Relaxed structures: R-3m CaCN2(11-20) on F-43m InP(110)

3 cells of CaCN2(11-20) on 4 of InP(110), with [1-102] along [1-1-1]; the film is strained by +4.0% and +0.0% in the plane and −2.1% along its normal. The learned potential PET-MAD placed the film on the substrate, for up to three pairs of terminations. DFT then relaxed up to 6 Å on each side of the interface, with the rest of the substrate held and the rest of the film rigid, and the same atoms of each slab alone.

The strained slab of R-3m CaCN2(11-20) alone (30 C, 30 Ca and 60 N atoms), relaxed in r2SCAN+rVV10:
120
Lattice="8.3241 5.886 0 -8.3241 5.886 0 0 0 30.24" pbc="T T F"
N -0.944 1.162 7.128
N -5.798 5.736 7.13
N -0.249 5.736 7.13
N 5.3 5.736 7.13
C -4.758 6.392 7.124
C 0.791 6.392 7.124
C 6.34 6.392 7.124
N -3.718 7.048 7.127
N 1.831 7.048 7.127
Ca -0.596 3.449 7.21
Ca -3.371 9.335 7.21
Ca 2.178 9.335 7.21
Ca -7.534 6.391 8.734
Ca -1.985 6.391 8.734
Ca 3.564 6.391 8.733
N 1.043 2.977 8.846
C -3.373 3.448 8.848
C 2.177 3.448 8.848
N -2.239 3.919 8.843
N 3.311 3.919 8.843
N -1.732 8.863 8.845
N 3.817 8.863 8.845
C -0.598 9.334 8.848
N 0.536 9.805 8.843
N -0.843 0.96 10.626
N -5.907 5.934 10.628
N -0.357 5.934 10.628
N 5.192 5.934 10.628
C -4.762 6.39 10.627
C 0.788 6.39 10.627
C 6.337 6.39 10.627
N -3.617 6.846 10.626
N 1.932 6.846 10.626
Ca -0.6 3.447 10.666
Ca -3.375 9.333 10.666
Ca 2.175 9.333 10.666
N 1.037 2.992 12.425
C -3.375 3.447 12.426
C 2.174 3.447 12.426
N -2.237 3.901 12.428
N 3.312 3.901 12.428
Ca -7.537 6.389 12.426
Ca -1.988 6.389 12.426
Ca 3.562 6.389 12.426
N -1.738 8.878 12.425
N 3.811 8.878 12.425
C -0.601 9.333 12.426
N 0.537 9.787 12.428
N -0.85 0.958 14.223
Ca -0.6 3.446 14.222
N -5.9 5.935 14.221
N -0.351 5.935 14.221
N 5.199 5.935 14.221
C -4.763 6.39 14.222
C 0.787 6.39 14.222
C 6.336 6.39 14.222
N -3.625 6.844 14.223
N 1.925 6.844 14.223
Ca -3.375 9.332 14.222
Ca 2.174 9.332 14.222
N 1.037 2.992 16.016
C -3.375 3.447 16.017
C 2.174 3.447 16.017
N -2.237 3.901 16.019
N 3.312 3.901 16.019
Ca -7.537 6.389 16.017
Ca -1.988 6.389 16.017
Ca 3.562 6.389 16.017
N -1.738 8.878 16.016
N 3.811 8.878 16.016
C -0.601 9.333 16.017
N 0.537 9.787 16.019
N -0.85 0.958 17.814
Ca -0.6 3.446 17.813
N -5.9 5.935 17.812
N -0.351 5.935 17.812
N 5.199 5.935 17.812
C -4.763 6.39 17.813
C 0.787 6.39 17.813
C 6.336 6.39 17.813
N -3.625 6.844 17.814
N 1.925 6.844 17.814
Ca -3.375 9.332 17.813
Ca 2.174 9.332 17.813
N 1.031 2.995 19.628
C -3.374 3.448 19.635
C 2.175 3.448 19.635
N -2.23 3.902 19.635
N 3.319 3.903 19.635
Ca -7.533 6.39 19.578
Ca -1.983 6.39 19.578
Ca 3.566 6.39 19.578
N -1.744 8.88 19.628
N 3.806 8.88 19.628
C -0.6 9.334 19.635
N 0.544 9.789 19.635
N -0.852 0.98 21.406
N -5.889 5.92 21.399
N -0.339 5.92 21.399
N 5.21 5.92 21.399
C -4.757 6.392 21.393
C 0.792 6.392 21.393
C 6.341 6.392 21.393
N -3.627 6.866 21.406
N 1.923 6.866 21.406
Ca -0.593 3.449 21.53
Ca -3.368 9.335 21.53
Ca 2.182 9.335 21.53
Ca -7.528 6.394 23.042
Ca -1.978 6.394 23.042
Ca 3.571 6.394 23.042
N 1.137 2.806 23.156
C -3.367 3.452 23.175
C 2.182 3.452 23.175
N -2.32 4.095 23.166
N 3.23 4.095 23.166
N -1.638 8.692 23.156
N 3.912 8.692 23.156
C -0.592 9.338 23.175
N 0.455 9.981 23.166
